Relaxed structures: amorphous SiO2/HfO2 with an oxide layer of 75% Ge and 25% Ho

Each slab has the added oxide between SiO2 below and HfO2 above. Learned potentials melted, quenched and relaxed it. DFT then relaxed only its middle, for up to 12 steps.

A slab (Ge6Hf24Ho2O111Si24), relaxed in r2SCAN:
167
Lattice="10.5 0 0 0 10.5 0 0 0 29" pbc="T T F"
O 8.393 4.509 5.028
O 8.244 7.063 5.018
O 7.973 9.884 5.102
O 0.347 5.81 5.239
O 7.394 2.097 5.37
O 5.726 4.216 5.503
O 3.001 4.612 5.532
Si 9.213 5.822 5.554
O 9.852 1.128 5.706
Si 7.237 3.66 5.806
Si 8.248 0.815 5.878
O 0.649 3.451 5.949
Si 8.273 8.459 5.859
Si 1.443 4.853 6.042
O 4.195 2.248 6.139
Si 4.308 3.884 6.226
O 9.821 8.393 6.296
Si 0.405 1.994 6.586
O 1.873 1.411 6.837
O 1.326 9.439 7.106
Si 3.43 1.327 7.226
O 9.158 5.789 7.181
O 7.431 8.527 7.275
O 3.8 10.243 7.331
O 7.784 0.582 7.432
O 7.485 3.846 7.419
O 1.698 5.361 7.573
Si 0.031 8.687 7.699
O 4.382 4.26 7.83
O 3.086 7.684 7.893
O 10.147 2.132 7.982
Si 2.68 9.255 7.954
Si 8.338 4.94 8.277
Si 7.905 9.722 8.313
Si 1.965 6.646 8.512
O 0.535 7.417 8.569
O 9.495 9.501 8.643
O 3.798 1.893 8.699
Si 4.289 3.358 9.183
O 9.441 4.218 9.232
O 7.609 5.947 9.303
Si 9.681 2.63 9.459
O 2.55 9.393 9.588
O 7.05 9.478 9.665
O 5.778 3.281 9.766
O 2.589 6.671 10
O 8.172 2.16 10.086
O 3.257 3.915 10.289
Si 3.124 8.15 10.522
O 4.746 8.204 10.471
O 0.11 2.093 10.614
Si 6.939 2.994 10.826
Si 7.866 5.959 10.923
Si 6.245 8.662 10.865
O 7.402 4.458 11.418
O 7.034 7.304 11.368
O 9.389 6.19 11.475
Si 2.801 4.133 11.828
Ho 9.581 0.73 11.927
O 6.414 1.972 11.935
O 1.748 5.37 11.941
O 2.524 8.286 12.005
O 0.054 9.4 11.953
O 6.148 9.766 12.024
O 2.041 2.837 12.444
Ge 0.198 5.823 12.579
O 4.151 4.393 12.697
Si 1.203 8.75 12.834
Si 6.409 0.624 12.879
O 7.918 0.537 13.447
O 10.275 4.431 13.538
O 0.516 7.319 13.541
Ge 0.81 2.992 13.674
O 10.246 1.639 13.762
O 5.177 0.818 13.892
O 1.76 9.768 13.955
O 6.236 5.066 14.145
Si 4.661 4.511 14.235
Ge 7.117 6.297 14.907
O 3.753 5.642 14.962
O 6.423 7.823 15
O 1.707 3.144 15.146
O 4.776 3.141 15.053
O 8.747 6.077 15.258
Ho 8.887 0.776 15.531
Ge 5.262 1.464 15.557
O 9.199 9.103 15.599
Hf 2.26 10.021 15.829
O 6.564 0.15 15.924
Hf 10.087 7.517 15.908
O 7.773 2.683 15.968
O 1.509 8.137 15.993
O 3.975 8.734 16.107
O 0.662 0.604 16.432
O 3.799 0.781 16.355
Hf 3.115 6.9 16.358
Hf 5.991 8.861 16.681
O 1.184 5.682 16.758
Hf 1.56 3.664 16.978
O 5.438 2.165 17.343
Ge 6.906 3.109 17.36
O 4.945 6.878 17.366
O 10.292 3.012 17.564
O 3.663 4.607 17.588
O 6.456 4.81 17.6
O 7.3 7.874 17.81
O 10.031 7.347 17.983
O 9.034 0.51 18.066
Si 5.028 5.454 18.085
O 2.359 10.108 18.182
O 2.487 7.271 18.331
Hf 0.554 0.814 18.433
O 2.37 2.253 18.354
O 6.001 10.34 18.442
Hf 4.117 0.746 18.548
Ge 0.913 6.317 18.574
O 7.7 2.716 18.924
O 1.311 4.581 19.063
Hf 7.584 0.539 19.371
Hf 9.493 3.654 19.356
Hf 8.233 7.36 19.434
Hf 3.245 3.839 19.53
O 4.673 5.396 19.673
O 9.388 5.606 19.696
O 4.524 2.295 19.845
Hf 2.371 8.663 19.796
O 0.573 9.733 19.867
O 0.039 2.103 20.05
O 4.109 9.595 19.967
O 8.267 9.351 20.053
O 1.129 6.913 20.256
O 6.826 6.806 20.872
O 8.634 3.586 21.323
O 9.174 7.632 21.316
O 3.429 4.086 21.501
O 6.059 0.705 21.61
O 8.767 0.809 21.638
O 5.957 4.152 21.619
O 3.496 7.556 21.625
Hf 9.854 9.616 21.575
O 3.446 0.707 21.661
O 0.674 4.179 21.844
Hf 0.005 6.175 21.826
Hf 4.936 2.433 21.996
Hf 5.042 5.966 22.026
Hf 10.104 2.377 22.103
O 0.746 0.52 22.168
Hf 4.843 9.646 22.339
O 0.768 8.124 22.374
Hf 7.617 7.388 22.698
O 5.642 7.914 22.828
Hf 7.528 4.08 23.022
O 8.921 5.812 23.034
Hf 2.222 4.182 23.146
O 8.356 9.287 23.137
Hf 7.396 0.766 23.175
Hf 2.322 0.902 23.307
Hf 2.462 7.528 23.283
O 3.569 2.503 23.537
O 6.29 2.518 23.505
O 3.647 5.794 23.546
O 6.491 5.753 23.524
O 1.193 5.937 23.587
O 8.765 2.436 23.656
O 1.091 2.512 23.709
O 3.023 9.483 23.732
O 5.78 10.323 23.914

A slab (Ge6Hf24Ho2O111Si24), relaxed in r2SCAN:
167
Lattice="10.5 0 0 0 10.5 0 0 0 29" pbc="T T F"
O 4.413 2.258 5.186
O 3.94 5.146 5.236
O 2.058 3.404 5.375
O 4.41 7.723 5.49
O 2.868 0.084 5.647
O 1.858 6.798 5.645
O 5.436 10.142 5.577
Si 3.628 3.621 5.72
O 9.622 7.086 5.694
Si 4.308 0.776 5.935
O 0.536 1.276 5.883
O 7.02 7.79 5.852
Si 3.434 6.524 5.972
Si 5.616 8.594 6.141
O 0.703 9.109 6.064
O 10.113 3.799 6.215
Si 0.883 2.815 6.304
O 7.891 5.193 6.325
Si 0.564 7.515 6.322
Si 8.194 6.815 6.445
Si 1.424 10.497 6.383
O 8.135 2.381 7.037
Si 8.693 3.921 6.989
O 3.928 3.719 7.309
O 4.317 1.161 7.526
O 3.536 6.479 7.582
O 1.507 2.741 7.82
O 5.439 8.671 7.758
O 0.491 7.145 7.918
O 1.609 0.13 8.005
O 8.406 7.182 8.026
O 6.822 0.281 8.054
Si 7.302 1.797 8.321
Si 4.563 2.6 8.263
O 6.127 2.892 8.361
O 8.848 4.271 8.549
Si 1.221 1.483 8.807
Si 6.03 9.64 8.908
O 10.128 1.082 8.957
Si 9.74 7.282 8.965
Si 3.339 6.803 9.128
O 2.875 8.293 9.643
O 2.201 5.785 9.694
O 4.096 2.792 9.779
O 9.896 8.626 9.822
O 5.091 0.011 9.918
O 7.854 1.72 9.89
O 7.06 5.834 9.87
O 4.723 6.636 9.944
O 6.703 8.527 9.916
Si 8.472 5.043 9.952
O 9.678 6.114 10.059
O 1.956 1.689 10.185
Si 9.383 1.27 10.361
Si 6.19 7.06 10.462
O 10.136 2.498 10.978
Si 2.966 2.615 11.111
Si 2.702 8.546 11.246
O 8.315 4.2 11.306
Si 2.18 5.484 11.284
Si 10.246 9.098 11.334
O 9.396 0.005 11.415
Si 4.836 0.208 11.527
O 3.221 4.277 11.468
O 1.345 9.392 11.465
Ho 6.577 2.857 11.762
O 4.001 1.561 11.877
O 2.509 7.016 11.946
O 3.961 9.353 11.918
O 0.721 5.176 11.968
O 6.223 7.092 12.076
O 6.247 0.637 12.225
O 1.824 2.657 12.476
O 9.914 8.017 12.494
Hf 9.968 3.384 12.674
O 8.242 2.337 13.112
O 5.482 3.628 13.387
Hf 0.327 6.546 13.513
Ge 6.156 7.62 13.745
O 9.439 5.03 13.836
Ho 7.489 0.589 14.147
O 6.477 9.254 14.108
O 2.175 5.171 14.159
Hf 2.411 2.943 14.33
O 0.32 2.425 14.352
O 4.671 6.937 14.452
O 1.718 7.774 14.454
O 7.406 6.796 14.61
Ge 3.015 6.64 14.71
O 3.217 1.168 14.928
Si 5.536 3.485 14.968
O 5.881 1.821 15.275
Hf 8.33 5.411 15.533
O 4.018 3.785 15.567
O 10.233 6.555 15.592
O 6.698 4.288 15.703
O 9.287 0.694 15.816
Ge 4.503 0.918 16.047
Ge 10.36 2.236 16.058
O 1.585 3.176 16.262
O 9.458 3.692 16.526
O 2.653 6.481 16.516
O 5.16 9.926 16.655
Ge 0.905 7.053 16.8
Hf 2.719 4.409 17.306
O 0.439 8.611 17.416
O 0.443 1.318 17.558
O 4.261 1.746 17.579
O 8.236 6.093 17.585
Hf 9.589 10.176 17.66
O 0.891 5.555 17.905
O 7.756 0.82 17.966
O 4.529 4.756 18.021
O 8.182 8.816 18.17
Hf 6.314 9.809 18.291
O 7.555 3.748 18.36
Hf 9.531 4.725 18.4
Ge 6.003 4.447 18.803
O 2.364 3.228 19.046
O 6.029 8.243 19.342
Hf 7.709 7.169 19.376
Hf 0.802 1.799 19.497
Hf 4.028 1.968 19.489
Hf 7.711 2.052 19.491
O 9.653 3.044 19.525
O 9.707 0.418 19.715
O 5.914 0.579 19.826
O 5.772 3.04 19.844
O 2.496 0.703 19.913
O 6.317 5.747 19.876
O 9.308 5.911 19.957
O 0.742 1.759 21.575
O 4.243 1.757 21.573
O 7.743 1.757 21.573
O 0.742 7.01 21.583
O 4.241 7.008 21.578
O 7.747 7.007 21.581
O 0.744 4.484 21.775
O 4.243 4.483 21.774
O 7.746 4.482 21.773
O 0.745 9.732 21.772
O 4.245 9.731 21.77
O 7.748 9.73 21.773
Hf 2.495 0.346 22.058
Hf 5.997 0.345 22.057
Hf 9.496 0.346 22.06
Hf 2.494 5.598 22.066
Hf 5.995 5.596 22.064
Hf 9.495 5.598 22.067
Hf 0.743 3.01 23.161
Hf 4.244 3.008 23.159
Hf 7.745 3.008 23.159
Hf 0.744 8.263 23.165
Hf 4.245 8.261 23.162
Hf 7.747 8.26 23.164
O 2.496 1.716 23.529
O 5.994 1.716 23.527
O 9.492 1.714 23.532
O 2.5 6.967 23.538
O 5.992 6.968 23.532
O 9.492 6.965 23.541
O 2.493 4.156 23.589
O 5.994 4.156 23.587
O 9.494 4.155 23.589
O 2.494 9.409 23.585
O 5.996 9.408 23.584
O 9.497 9.407 23.588

A slab (Ge6Hf24Ho2O111Si24), relaxed in r2SCAN:
167
Lattice="10.5 0 0 0 10.5 0 0 0 29" pbc="T T F"
O 0.461 9.756 5.193
O 0.655 1.933 5.298
O 9.621 7.134 5.388
O 3.019 0.403 5.626
O 9.746 4.379 5.692
Si 1.363 0.512 5.802
Si 9.87 8.713 5.886
O 8.379 9.39 5.876
Si 10.28 2.947 6.283
Si 9.252 5.818 6.336
O 5.738 10.232 6.306
O 7.651 5.815 6.741
O 3.642 8.702 6.744
Si 4.124 10.233 6.683
O 8.962 2.128 6.821
O 4.944 6.432 6.819
Si 7.14 9.61 6.933
O 2.16 6.698 7.282
O 0.056 8.493 7.339
O 1.25 0.537 7.419
Si 6.43 6.566 7.534
Si 3.674 7.267 7.454
O 0.745 3.134 7.599
O 6.796 8.162 7.597
O 10.139 5.967 7.692
O 4.153 3.364 7.934
Si 0.728 7.141 7.935
O 7.773 0.113 8.047
O 4.055 0.388 8.177
Si 8.644 1.46 8.273
Si 0.999 1.764 8.455
O 3.961 7.389 9.05
O 10.056 1.286 9.089
O 6.143 5.999 9.055
O 7.795 2.564 9.19
Si 3.451 3.161 9.261
O 2.178 2.104 9.473
O 0.828 7.437 9.52
Si 4.224 0.439 9.768
Si 5.21 6.888 9.973
O 3.159 4.417 10.256
O 6.2 8.101 10.332
O 5.649 0.003 10.417
O 4.425 2.014 10.379
Si 7.86 3.307 10.634
O 3.033 10.198 10.571
O 9.452 3.416 10.968
O 7.355 4.807 11.036
Si 0.563 7.385 11.103
O 5.122 6.112 11.397
Si 5.944 9.247 11.402
O 0.348 5.801 11.458
O 6.811 2.468 11.579
O 9.706 8.148 11.613
O 1.882 8.121 11.753
Si 5.281 2.147 11.913
Ge 2.867 4.155 11.943
Si 10.399 4.308 11.932
Si 2.956 9.318 11.955
Si 6.545 5.702 12.111
O 1.275 3.449 12.164
O 4.531 8.878 12.186
O 7.359 9.421 12.206
O 4.24 3.222 12.548
O 7.516 6.898 12.604
Si 8.457 8.232 12.663
O 2.851 5.641 12.812
O 5.366 0.955 13.034
O 2.483 10.24 13.204
O 9.517 4.472 13.287
O 6.096 4.977 13.486
O 0.338 0.918 14.095
O 8.014 1.079 14.074
O 8.993 8.386 14.184
Ge 6.448 0.291 14.303
Ge 2.126 5.884 14.384
Si 1.923 0.605 14.454
O 1.32 7.347 14.587
O 2.886 1.921 14.696
O 6.325 9.145 14.687
Si 9.42 1.224 14.892
Ge 5.145 5.094 14.926
Ge 9.969 4.307 14.955
O 1.211 4.509 15.012
O 3.595 5.781 15.336
O 9.517 2.718 15.509
O 5.224 3.452 15.493
O 5.557 0.872 15.821
Ge 4.245 2.077 15.772
Ho 7.497 7.751 15.796
Ho 0.242 8.698 15.778
O 9.075 5.437 15.911
O 1.962 10.324 15.871
O 9.37 0.129 16.081
O 6.085 6.004 16.076
O 9.242 7.865 17.056
O 3.779 1.879 17.481
O 7.156 9.287 17.531
O 0.925 7.065 17.721
O 3.962 4.483 17.846
O 0.67 4.573 17.838
Hf 9.553 5.931 17.812
O 7.576 1.502 17.916
O 0.537 1.695 17.911
O 3.987 7.042 17.934
O 0.551 9.686 17.855
O 4.055 9.846 17.881
Hf 2.237 0.329 18.047
Hf 5.866 0.229 18.054
Hf 9.38 0.436 18.108
Hf 5.586 5.772 18.098
O 7.494 6.482 18.07
Hf 2.354 5.666 18.282
O 9.043 4.152 19.005
O 5.972 4.111 19.22
Hf 3.998 3.03 19.304
Hf 0.48 3.136 19.287
Hf 7.578 8.172 19.278
Hf 7.556 2.888 19.389
Hf 0.536 8.3 19.354
Hf 4.062 8.414 19.402
O 9.175 9.472 19.501
O 2.27 9.448 19.593
O 5.882 9.431 19.642
O 2.418 1.636 19.707
O 5.654 1.617 19.697
O 2.292 4.168 19.702
O 9.336 1.716 19.834
O 5.732 6.921 19.818
O 9.437 6.911 19.758
O 2.275 6.916 19.875
O 0.551 2.811 21.464
O 4.048 2.812 21.462
O 7.55 2.813 21.462
O 0.553 8.063 21.458
O 4.051 8.062 21.46
O 7.553 8.064 21.459
O 0.55 0.284 21.658
O 4.05 0.285 21.655
O 7.552 0.287 21.656
O 0.548 5.535 21.659
O 4.051 5.535 21.657
O 7.548 5.535 21.657
Hf 2.3 1.399 21.946
Hf 5.801 1.4 21.944
Hf 9.302 1.4 21.947
Hf 2.3 6.649 21.942
Hf 9.298 6.649 21.944
Hf 5.8 6.651 21.943
Hf 0.549 4.063 23.048
Hf 4.05 4.063 23.047
Hf 7.548 4.063 23.046
Hf 0.55 9.311 23.045
Hf 4.05 9.313 23.044
Hf 7.551 9.314 23.044
O 2.3 2.767 23.419
O 5.799 2.767 23.416
O 9.301 2.768 23.419
O 2.3 8.017 23.413
O 5.802 8.019 23.414
O 9.3 8.018 23.415
O 2.3 5.209 23.47
O 5.8 5.209 23.471
O 9.296 5.209 23.473
O 2.301 10.458 23.472
O 5.8 10.459 23.468
O 9.3 10.46 23.473

A slab (Ge6Hf24Ho2O111Si24), relaxed in r2SCAN:
167
Lattice="10.5 0 0 0 10.5 0 0 0 29" pbc="T T F"
O 3.448 8.718 5.104
O 6.03 9.548 5.233
O 0.634 7.739 5.258
O 8.596 8.468 5.592
O 4.009 0.845 5.7
Si 2.166 7.961 5.829
Si 4.506 9.771 5.815
O 7.993 0.663 5.865
O 9.42 3.087 5.983
Si 7.485 9.611 6.006
O 9.349 5.873 6.075
O 2.666 6.396 6.056
Si 9.773 7.464 6.148
O 10.472 0.589 6.249
O 3.148 3.468 6.167
Si 9.185 1.55 6.543
Si 3.411 1.947 6.762
Si 9.834 4.478 6.789
Si 2.521 4.906 6.764
O 0.948 4.583 6.938
O 1.863 9.152 6.944
Si 1.078 0.036 7.305
O 2.069 1.305 7.421
O 4.611 9.432 7.412
O 7.209 9.273 7.569
O 10.144 7.732 7.725
O 8.902 1.745 8.143
O 4.399 2.02 8.06
O 3.348 5.159 8.121
O 9.188 4.302 8.277
Si 5.838 8.989 8.367
O 0.243 10.16 8.645
O 5.655 7.423 8.755
Si 0.011 8.601 9.034
Si 9.264 2.942 9.197
Si 3.718 1.988 9.685
Si 3.374 4.984 9.697
O 1.411 8.095 9.68
O 5.751 9.818 9.753
O 0.198 2.551 9.875
O 2.413 1.025 10.04
O 3.122 3.444 9.957
O 7.29 5.643 9.959
Si 5.989 6.58 10.093
O 9.369 8.53 10.16
O 2.051 5.652 10.296
O 8.226 3.262 10.395
O 4.707 5.612 10.354
Si 0.973 1.409 10.765
Si 1.808 7.113 10.872
O 4.71 1.89 10.999
O 10.403 0.236 11.084
Si 7.827 4.66 11.135
O 6.345 7.699 11.221
Si 6.321 9.329 11.197
Si 9.299 9.595 11.415
O 7.735 10.075 11.408
O 3.148 7.612 11.646
O 9.121 5.341 11.922
O 0.681 6.96 11.991
O 1.399 1.929 12.266
O 6.819 4.57 12.362
O 5.299 9.687 12.374
Si 4.919 2.217 12.589
O 6.492 1.922 12.761
Si 10.449 5.786 12.79
O 9.588 8.971 12.83
O 9.176 2.232 12.883
O 0.758 4.401 12.96
O 4.329 3.647 13.228
Ge 0.316 2.752 13.349
Ge 3.234 7.457 13.369
O 4.169 1.137 13.588
Si 7.808 1.858 13.674
Si 4.506 10.07 13.704
O 4.733 6.572 13.858
O 3.189 9.132 13.872
Ho 7.934 5.204 14.098
O 9.864 6.314 14.195
O 2.174 6.447 14.282
Ge 4.563 4.871 14.445
O 7.809 0.449 14.493
O 7.396 7.23 14.5
O 7.654 3.022 14.795
Ho 9.288 8.503 14.772
O 5.432 9.636 14.995
O 0.314 2.706 15.083
O 0.039 0.011 15.397
O 6.047 4.925 15.362
Hf 6.001 7.686 15.738
O 0.876 8.239 15.711
O 3.382 4.788 15.887
Hf 6.79 0.199 16.215
Hf 2.104 6.783 16.259
O 3.923 7.601 16.308
O 7.527 8.919 16.448
Ge 1.374 9.813 16.448
O 2.724 0.493 16.461
Hf 10.107 1.586 16.559
O 5.54 1.879 16.627
O 8.604 4.69 16.579
Hf 7.03 3.418 16.708
O 8.162 1.551 16.946
Ge 3.898 4.553 17.598
O 0.696 6.064 17.719
O 5.958 7.048 17.692
O 0.42 0.049 17.837
Hf 4.042 1.129 17.829
O 5.591 4.375 17.808
O 2.171 8.706 17.795
O 5.077 9.914 17.795
O 0.181 2.94 18.017
Hf 9.656 4.828 18.241
O 3.113 3.147 18.276
O 3.252 6.024 18.365
Hf 4.261 8.173 18.4
O 7.801 3.389 18.82
O 8.493 6.1 19.188
O 2.718 0.875 19.371
Hf 6.59 6.265 19.461
Hf 1.432 2.598 19.567
Hf 1.552 6.621 19.628
Hf 1.375 9.796 19.557
O 5.456 1.612 19.674
Ge 6.466 2.985 19.852
O 0.588 4.617 19.982
O 5.5 7.851 20.025
O 0.261 8.08 20.004
O 2.863 8.15 19.97
O 0.297 1.081 20.138
O 5.642 4.551 20.166
O 6.728 2.844 21.708
O 1.478 2.854 21.707
O 1.48 6.342 21.702
O 6.729 6.346 21.705
O 1.48 9.845 21.706
O 6.731 9.84 21.707
O 4.203 2.843 21.901
O 9.451 2.848 21.898
O 4.205 6.343 21.898
O 9.454 6.346 21.895
O 4.204 9.842 21.898
O 9.456 9.848 21.901
Hf 0.068 1.099 22.191
Hf 5.319 1.093 22.192
Hf 0.071 4.597 22.189
Hf 5.319 4.594 22.191
Hf 0.071 8.094 22.186
Hf 5.322 8.092 22.191
Hf 2.734 2.845 23.29
Hf 7.985 2.845 23.291
Hf 2.735 6.342 23.287
Hf 7.988 6.343 23.288
Hf 2.736 9.842 23.289
Hf 7.986 9.843 23.29
O 1.442 1.1 23.66
O 3.882 1.091 23.714
O 6.691 1.094 23.661
O 9.132 1.096 23.716
O 1.443 4.6 23.664
O 3.884 4.593 23.715
O 6.694 4.597 23.661
O 9.135 4.595 23.714
O 1.444 8.094 23.658
O 3.884 8.092 23.715
O 6.694 8.095 23.665
O 9.136 8.093 23.711

A slab (Ge6Hf24Ho2O111Si24), relaxed in r2SCAN:
167
Lattice="10.5 0 0 0 10.5 0 0 0 29" pbc="T T F"
O 0.962 0.732 5.245
O 6.463 9.793 5.191
O 8.982 10.395 5.252
O 8.366 7.775 5.429
O 3.79 0.089 5.473
O 9.45 2.54 5.493
O 7.145 3.904 5.572
O 9.337 5.275 5.802
Si 7.912 9.303 5.77
Si 9.97 1.032 5.852
O 4.889 5.607 5.875
O 4.597 8.189 5.92
Si 5.062 9.721 6.029
Si 2.286 0.317 6.109
O 4.737 3.018 6.115
Si 8.681 3.822 6.14
Si 5.747 4.28 6.307
Si 9.066 6.73 6.484
Si 4.341 6.861 6.78
O 0.046 7.358 6.814
O 1.889 9.407 6.821
O 2.49 1.681 6.982
O 2.732 6.909 7.126
Si 3.699 2.698 7.305
Si 1.471 7.931 7.378
O 7.829 9.237 7.404
O 9.979 0.842 7.468
O 5.452 10.163 7.568
O 8.011 6.479 7.744
O 8.748 3.639 7.76
O 3.157 4.156 7.845
O 6.177 4.528 7.858
O 5.326 6.929 8.09
O 4.516 2.015 8.524
O 0.675 4.201 8.484
Si 6.609 5.971 8.464
Si 6.807 9.943 8.459
O 7.63 0.84 8.717
Si 9.243 0.759 8.887
Si 9.761 3.586 9.017
O 1.365 8.358 8.963
Si 2.123 4.134 9.139
O 9.689 9.849 9.565
O 9.743 2.096 9.66
O 2.396 2.701 9.875
O 6.693 9.304 9.935
Si 3.778 1.792 9.97
O 10.02 7.09 9.968
Si 0.14 8.6 9.995
O 6.857 6.071 10.055
O 1.817 5.372 10.216
O 9.583 4.607 10.258
O 3.709 0.229 10.374
Si 0.192 5.745 10.584
O 4.586 2.582 11.118
O 7.273 3.785 11.175
Si 6.689 5.271 11.433
O 7.271 0.951 11.464
Si 6.907 9.867 11.478
O 0.444 8.902 11.573
O 5.07 5.114 11.741
O 3.377 8.278 11.686
Si 3.865 9.814 11.781
O 0.228 5.9 12.156
O 8.132 9.05 12.204
O 5.476 9.693 12.182
Ge 7.253 2.454 12.315
Si 4.66 3.6 12.345
O 7.206 5.993 12.798
O 3.106 0.162 12.901
Ho 3.359 6.61 12.942
Ge 9.751 8.988 12.872
O 3.388 4.126 13.136
O 8.68 2.429 13.246
O 5.837 2.94 13.263
O 0.915 2.992 13.728
Si 0.142 6.083 13.753
O 10.371 10.399 13.777
O 10.093 7.626 13.944
O 1.698 5.875 14.174
Ge 9.818 3.219 14.3
O 9.584 4.986 14.377
Ge 6.73 6.017 14.506
O 4.941 6.562 14.633
Ho 2.039 10.35 14.627
O 3.003 8.34 14.761
Hf 2.404 3.744 14.877
O 8.067 10.016 15.117
O 7.543 7.29 15.277
Ge 9.526 0.373 15.38
O 2.542 1.757 15.505
O 6.829 4.611 15.466
O 9.628 2.094 15.682
Ge 4.218 7.758 15.834
O 4.148 3.723 16.025
O 5.42 8.966 16.243
O 1.176 4.5 16.257
O 0.267 9.985 16.314
Hf 7.477 8.738 16.564
O 5.257 0.983 17.038
Hf 3.657 2.041 17.16
Hf 6.057 4.144 17.266
O 3.687 7.311 17.464
O 8.445 10.325 17.692
Si 0.934 4.253 17.801
O 8.925 7.696 17.752
O 3.036 0.114 17.893
O 7.278 2.883 18.021
O 1.873 2.945 18.216
O 9.917 4.038 18.192
Hf 10.241 9.297 18.182
Hf 4.996 9.879 18.235
O 4.545 3.53 18.477
O 6.48 8.394 18.48
O 6.933 5.462 18.564
O 1.708 5.363 18.79
O 1.314 8.46 19.102
O 0.35 0.408 19.163
Hf 2.833 7.18 19.295
Hf 8.371 3.901 19.354
Hf 7.86 7.195 19.416
O 6.048 0.411 19.488
Hf 7.949 0.428 19.559
Hf 2.184 0.115 19.689
Hf 3.025 3.84 19.668
O 3.751 9.032 19.923
O 8.883 9.059 20.014
O 3.315 1.859 20.099
O 8.873 2.098 20.125
O 3.865 5.646 20.14
O 9.02 5.689 20.128
O 2.501 0.295 21.735
O 7.754 0.301 21.721
O 2.502 3.784 21.742
O 7.754 3.797 21.721
O 2.504 7.283 21.734
O 7.756 7.295 21.718
O 5.025 0.297 21.919
O 10.279 0.297 21.93
O 5.027 3.795 21.924
O 10.28 3.795 21.933
O 5.028 7.293 21.915
O 10.282 7.297 21.925
Hf 3.907 2.045 22.221
Hf 9.164 2.047 22.213
Hf 3.909 5.543 22.22
Hf 9.165 5.547 22.209
Hf 3.911 9.043 22.212
Hf 9.166 9.047 22.21
Hf 1.247 0.293 23.322
Hf 6.495 0.297 23.303
Hf 1.245 3.792 23.326
Hf 6.498 3.797 23.306
Hf 1.246 7.292 23.319
Hf 6.498 7.296 23.301
O 0.095 2.044 23.75
O 2.538 2.037 23.699
O 5.346 2.047 23.74
O 7.785 2.05 23.678
O 0.094 5.547 23.746
O 2.537 5.541 23.694
O 5.347 5.55 23.74
O 7.786 5.551 23.673
O 0.096 9.044 23.747
O 2.538 9.038 23.683
O 5.347 9.047 23.733
O 7.785 9.047 23.671
